Relaxed structures: Fm-3m Pt(100) on Pnma Cr3C2(001)

4 cells of Pt(100) on 2 of Cr3C2(001), with [01-1] along [100]; the film is strained by +0.2% and −2.4% in the plane and +1.7% along its normal. The learned potential PET-MAD placed the film on the substrate, for up to three pairs of terminations. DFT then relaxed up to 6 Å on each side of the interface, with the rest of the substrate held and the rest of the film rigid, and the same atoms of each slab alone.

The interface (C16Cr24Pt24), relaxed in r2SCAN+rVV10:
64
Lattice="0 5.4321 0 -5.5796 0 0 0 0 35.84" pbc="T T F"
C -3.492 3.154 7.102
C -0.702 3.154 7.102
Cr -4.886 1.8 7.263
Cr -2.096 1.8 7.263
Cr -4.885 4.395 7.644
Cr -2.095 4.395 7.644
C -3.49 0.463 7.832
C -0.7 0.463 7.832
Cr -3.487 2.804 9.191
Cr -0.698 2.804 9.191
Cr -4.885 0.763 9.407
Cr -2.095 0.763 9.407
C -4.883 4.19 9.636
C -2.093 4.19 9.636
C -3.489 1.323 10.769
C -0.699 1.323 10.769
Cr -3.49 4.733 10.99
Cr -0.7 4.733 10.99
Cr -4.884 2.659 11.368
Cr -2.094 2.659 11.368
C -4.884 4.899 12.514
C -2.094 4.899 12.514
Cr -3.489 1.02 12.79
Cr -0.699 1.02 12.79
Cr -3.489 3.743 13.333
Cr -0.699 3.743 13.333
C -4.884 2.19 13.592
C -2.094 2.19 13.592
Cr -4.884 5.37 14.754
Cr -2.094 5.37 14.753
Cr -3.489 2.033 15.121
Cr -0.699 2.033 15.121
C -3.489 4.039 15.397
C -0.699 4.039 15.397
C -4.884 1.425 16.413
C -2.094 1.425 16.412
Cr -4.884 3.456 16.647
Cr -2.094 3.456 16.647
Cr -3.489 0.121 16.92
Cr -0.7 0.121 16.92
Pt -4.884 1.764 18.63
Pt -2.095 1.764 18.629
Pt -4.884 4.468 18.878
Pt -2.095 4.468 18.878
Pt -3.49 0.395 20.841
Pt -0.7 0.395 20.841
Pt -3.49 3.063 20.812
Pt -0.7 3.063 20.812
Pt -4.885 1.726 22.839
Pt -2.095 1.726 22.839
Pt -4.885 4.437 22.828
Pt -2.095 4.437 22.828
Pt -3.49 0.364 24.823
Pt -0.7 0.364 24.823
Pt -3.49 3.08 24.823
Pt -0.7 3.08 24.823
Pt -4.884 1.721 26.815
Pt -2.095 1.721 26.815
Pt -4.884 4.437 26.815
Pt -2.095 4.437 26.815
Pt -3.489 0.366 28.759
Pt -0.7 0.366 28.759
Pt -3.489 3.082 28.759
Pt -0.7 3.082 28.759

The strained slab of Fm-3m Pt(100) alone (Pt24), relaxed in r2SCAN+rVV10:
24
Lattice="0 5.4321 0 -5.5796 0 0 0 0 23.04" pbc="T T F"
Pt -4.884 1.736 6.592
Pt -2.095 1.736 6.592
Pt -4.884 4.453 6.592
Pt -2.094 4.453 6.592
Pt -3.489 0.378 8.538
Pt -0.7 0.378 8.538
Pt -3.489 3.094 8.538
Pt -0.7 3.094 8.538
Pt -4.885 1.734 10.518
Pt -2.095 1.734 10.518
Pt -4.884 4.45 10.518
Pt -2.095 4.45 10.518
Pt -3.489 0.374 12.512
Pt -0.699 0.374 12.512
Pt -3.489 3.09 12.512
Pt -0.699 3.09 12.512
Pt -4.884 1.731 14.505
Pt -2.094 1.731 14.505
Pt -4.884 4.447 14.505
Pt -2.094 4.447 14.505
Pt -3.489 0.376 16.449
Pt -0.699 0.376 16.449
Pt -3.489 3.091 16.449
Pt -0.699 3.091 16.449
